Relaxed structures: amorphous Co61Ni29Ta10

A learned potential made each cell by melting and quenching, and DFT then relaxed it at 0 K.

A cell of the glass, with its volume free (Co60Ni29Ta10), relaxed in r2SCAN:
99
Lattice="10.456 0 0 0 10.456 0 0 0 10.456" pbc="T T T"
Co 1.02 5.793 0.389
Ni 6.475 7.03 0.351
Co 8.293 8.587 0.41
Co 5.813 4.246 0.539
Co 1.843 2.9 0.63
Ni 5.423 9.462 0.695
Ni 9.322 0.502 0.775
Co 3.698 0.853 0.835
Ta 1.203 0.073 0.958
Co 4.041 7.527 1.005
Co 5.814 1.638 1.201
Ta 8.165 2.634 1.198
Co 3.131 5.228 1.316
Co 1.699 7.762 1.529
Co 10.122 4.335 1.735
Co 7.825 5.233 1.722
Co 4.093 3.121 1.856
Co 9.837 6.926 1.875
Co 7.292 10.025 2.112
Co 5.49 5.984 2.269
Ni 0.191 2.167 2.418
Co 9.634 9.136 2.422
Co 7.541 7.531 2.497
Ni 3.017 9.39 2.578
Co 2.545 1.476 2.674
Co 6.222 3.735 2.769
Co 4.948 0.204 2.924
Ni 1.228 5.799 2.911
Co 5.346 8.307 2.88
Co 2.092 3.662 3.044
Co 8.982 0.8 3.25
Ni 3.321 7.005 3.221
Co 6.787 1.552 3.375
Ni 0.946 10.423 3.511
Ni 8.567 3.285 3.593
Co 4.119 4.698 3.629
Co 9.366 5.556 3.655
Co 4.421 2.405 4.041
Co 7.08 5.656 4.154
Ta 1.063 7.977 4.209
Co 8.968 7.682 4.339
Ni 3.088 0.454 4.588
Co 0.342 3.957 4.563
Ta 6.954 9.22 4.591
Ni 4.98 6.462 4.903
Ni 0.22 1.646 5.037
Co 9.592 9.879 4.973
Ni 6.463 3.359 5.09
Ni 2.427 5.645 5.102
Ni 5.532 0.698 5.187
Ta 3.935 8.673 5.178
Co 2.456 2.788 5.286
Ta 8.097 1.536 5.605
Co 8.642 4.451 5.712
Ni 10.455 6.14 5.77
Co 4.327 4.115 5.972
Ni 1.531 9.84 5.977
Co 8.127 6.864 6.282
Co 6.447 5.285 6.488
Ni 10.165 8.335 6.633
Co 1.887 7.42 6.715
Co 3.583 0.787 6.82
Ni 5.953 7.745 6.766
Co 8.038 9.258 6.858
Ta 1.342 4.406 7.009
Co 9.86 0.444 7.087
Co 5.459 2.211 7.056
Co 5.586 9.957 7.104
Ni 1.407 1.646 7.169
Co 9.791 2.867 7.164
Ta 3.957 6.264 7.377
Co 7.494 3.36 7.524
Ni 3.437 9.003 7.699
Co 3.308 2.985 7.786
Co 9.041 5.293 7.841
Co 7.252 0.781 7.908
Co 5.336 4.243 8.394
Ta 1.131 9.429 8.438
Co 0.53 6.431 8.464
Ni 8.885 7.652 8.527
Co 6.755 6.309 8.596
Co 6.905 8.909 8.908
Co 4.941 0.347 9.142
Ni 2.661 1.011 9.143
Co 9.118 9.991 9.061
Ni 4.883 7.997 9.169
Ni 8.667 2.033 9.258
Co 2.46 4.68 9.306
Ni 0.378 1.352 9.397
Co 6.274 2.369 9.396
Ni 2.511 7.234 9.386
Ta 10.365 3.851 9.594
Co 7.717 4.373 9.698
Ni 4.503 5.821 9.909
Co 4.029 2.919 10.004
Ni 7.177 0.349 10.275
Co 9.065 6.148 10.283
Co 3.079 9.312 10.289
Co 0.116 8.228 10.375

A cell of the glass, with its volume free (Co62Ni29Ta10), relaxed in r2SCAN:
101
Lattice="10.5269 0 0 0 10.5269 0 0 0 10.5269" pbc="T T T"
Ni 9.037 5.925 0.08
Ni 3.942 0.585 0.244
Ni 8.713 2.067 0.194
Ta 6.477 1.009 0.279
Ni 2.994 8.686 0.328
Co 9.337 8.341 0.649
Co 6.865 7.083 0.841
Co 5.339 9.064 0.833
Co 1.791 0.29 1.072
Co 4.42 6.861 1.114
Co 9.992 0.14 1.158
Ni 0.485 2.29 1.296
Co 7.671 9.592 1.338
Co 9.362 3.93 1.571
Ta 3.317 3.984 1.584
Co 5.69 5.018 1.633
Co 2.107 6.274 1.633
Ni 1.08 8.601 1.746
Ni 6.983 3.02 1.936
Ni 4.871 1.777 2.15
Ta 10.194 6.531 2.19
Ni 8.275 1.103 2.42
Co 3.797 10.048 2.399
Ni 7.872 5.375 2.529
Co 0.941 4.047 2.693
Co 2.383 1.791 2.759
Ni 7.793 7.786 2.946
Co 5.354 7.746 3.041
Ni 9.654 9.347 3.018
Co 2.966 7.853 3.189
Co 4.003 5.665 3.268
Ta 6.242 10.069 3.269
Ni 10.523 1.294 3.498
Ni 5.267 3.638 3.6
Co 1.81 10.011 3.595
Ni 6.528 1.8 4.146
Ta 8.656 3.069 4.062
Co 9.849 5.21 4.083
Co 1.841 5.635 4.114
Co 6.223 5.801 4.103
Co 2.971 3.43 4.315
Co 0.845 7.837 4.275
Ni 4.166 1.187 4.413
Co 8.39 0.232 4.621
Co 4.096 9.326 4.726
Co 9.157 7.738 4.818
Co 0.62 3.45 5.002
Co 4.401 6.977 5.149
Ni 6.756 8.082 5.164
Co 10.49 9.855 5.211
Ni 8.087 5.633 5.406
Ta 1.837 1.198 5.518
Co 4.486 4.654 5.625
Co 6.683 3.87 5.765
Co 6.085 10.346 5.835
Co 9.94 1.543 5.955
Co 2.262 6.979 6.039
Co 0.081 5.748 6.108
Ni 2.098 9.321 6.098
Co 7.651 1.749 6.32
Ni 2.247 4.666 6.341
Co 5.396 2.078 6.362
Co 9.164 3.746 6.643
Co 3.956 0.23 6.814
Ni 3.225 2.652 6.897
Co 6.004 6.309 6.868
Ni 0.189 7.995 6.86
Co 4.31 8.422 6.929
Ta 8.579 9.709 6.919
Ni 8.345 7.207 6.997
Co 6.449 8.558 7.569
Ta 0.841 3.061 7.745
Co 3.827 6.088 7.659
Co 0.396 10.458 7.668
Co 5.198 4.002 7.804
Co 7.516 4.824 7.822
Co 6.588 0.447 8.135
Co 8.998 1.626 8.188
Ni 1.438 5.939 8.173
Co 9.707 5.77 8.293
Ta 2.311 8.368 8.443
Co 2.448 0.69 8.587
Co 4.583 1.745 8.658
Co 6.95 2.688 8.727
Co 9.519 8.103 8.902
Co 3.102 4.085 8.952
Co 4.706 9.873 9.006
Ni 7.295 6.724 9.1
Co 9.286 3.741 9.224
Co 4.944 7.618 9.333
Co 8.936 10.342 9.595
Co 0.333 1.455 9.651
Co 5.282 5.375 9.719
Co 7.077 9.008 9.697
Co 2.989 6.215 9.965
Ni 0.729 9.54 9.956
Co 2.447 2.351 10.349
Ni 0.723 7.088 10.257
Ta 0.842 4.537 10.427
Ni 5.043 3.104 10.518
Ni 7.303 4.342 10.492

A cell of the glass, with its volume free (Co60Ni29Ta10), relaxed in r2SCAN:
99
Lattice="10.4638 0 0 0 10.4638 0 0 0 10.4638" pbc="T T T"
Co 3.741 2.377 0.111
Ni 4.289 8.938 0.116
Co 8.836 0.113 0.23
Co 9.257 4.636 0.57
Co 2.411 0.074 0.698
Co 2.405 4.284 0.675
Co 5.9 2.341 0.923
Co 1.359 6.372 0.937
Co 5.658 6.994 0.998
Co 0.344 0.956 1.153
Co 0.067 8.743 1.161
Co 0.4 3.182 1.251
Ni 8.44 2.327 1.352
Co 8.057 8.621 1.409
Co 6.947 0.388 1.704
Ta 6.8 4.831 1.727
Co 4.425 0.634 1.776
Ni 9.488 6.559 1.82
Ni 2.891 8.445 1.955
Ni 4.246 3.557 2.109
Ni 2.336 1.921 2.385
Ta 3.564 5.944 2.545
Ni 9.297 10.365 2.504
Co 0.794 4.891 2.738
Ta 5.361 8.763 2.688
Ni 7.37 7.006 2.895
Co 9.074 4.021 2.992
Co 1.097 7.304 3.059
Ni 6.576 2.859 3.181
Ta 1.288 9.974 3.243
Co 0.076 2.039 3.49
Co 9.514 8.22 3.592
Co 8.256 1.429 3.771
Ni 7.546 9.435 3.786
Ni 5.909 0.676 3.853
Co 3.606 10.318 3.866
Co 4.146 2.161 4.019
Ni 2.544 3.878 4.019
Co 4.998 4.329 4.176
Ni 7.211 5.061 4.295
Co 9.53 5.983 4.34
Ni 5.381 6.728 4.276
Co 3.184 7.843 4.373
Co 1.443 5.947 4.817
Co 9.877 10.325 4.854
Co 0.374 3.865 5.048
Co 2.022 1.537 5.167
Ni 8.477 3.258 5.182
Ni 5.437 9.189 5.238
Ta 7.496 7.483 5.42
Ni 0.777 8.314 5.37
Co 3.654 5.612 5.47
Co 6.131 2.726 5.654
Ta 7.446 0.403 5.886
Co 4.571 0.937 5.942
Co 9.84 1.709 6.215
Ta 2.824 9.573 6.238
Ni 3.777 3.291 6.254
Co 5.795 5.025 6.347
Co 8.116 5.09 6.518
Ni 9.253 8.824 6.649
Co 2.448 7.056 6.671
Ni 5.022 7.414 6.669
Co 1.852 4.648 6.864
Ta 10.267 6.384 6.947
Ni 0.684 0.017 7.018
Co 9.992 3.778 7.204
Co 1.445 2.385 7.47
Ni 7.771 2.848 7.589
Co 6.917 9.049 7.586
Co 6.09 1.141 7.769
Ni 4.77 9.69 7.827
Co 7.848 6.995 7.927
Co 3.616 1.534 7.983
Ni 4.114 5.617 7.99
Co 0.966 8.361 8.036
Ni 8.673 0.406 8.072
Co 5.315 3.284 8.282
Co 3.4 7.952 8.502
Co 6.46 5.299 8.587
Co 3.006 3.762 8.791
Co 8.779 4.935 8.791
Co 1.889 6.175 8.856
Co 2.619 10.177 8.863
Ni 5.631 7.43 9.077
Ta 9.113 8.667 9.182
Co 0.686 4.294 9.319
Ta 9.567 2.323 9.429
Co 0.431 10.435 9.469
Co 10.196 6.575 9.749
Co 7.135 1.315 9.774
Co 1.648 2.042 9.845
Co 4.906 0.579 9.855
Ni 7.264 3.642 9.989
Co 6.651 9.339 10.126
Co 1.818 8.331 10.19
Co 4.883 4.55 10.347
Ni 7.762 6.61 10.399
Ni 3.612 6.526 10.454
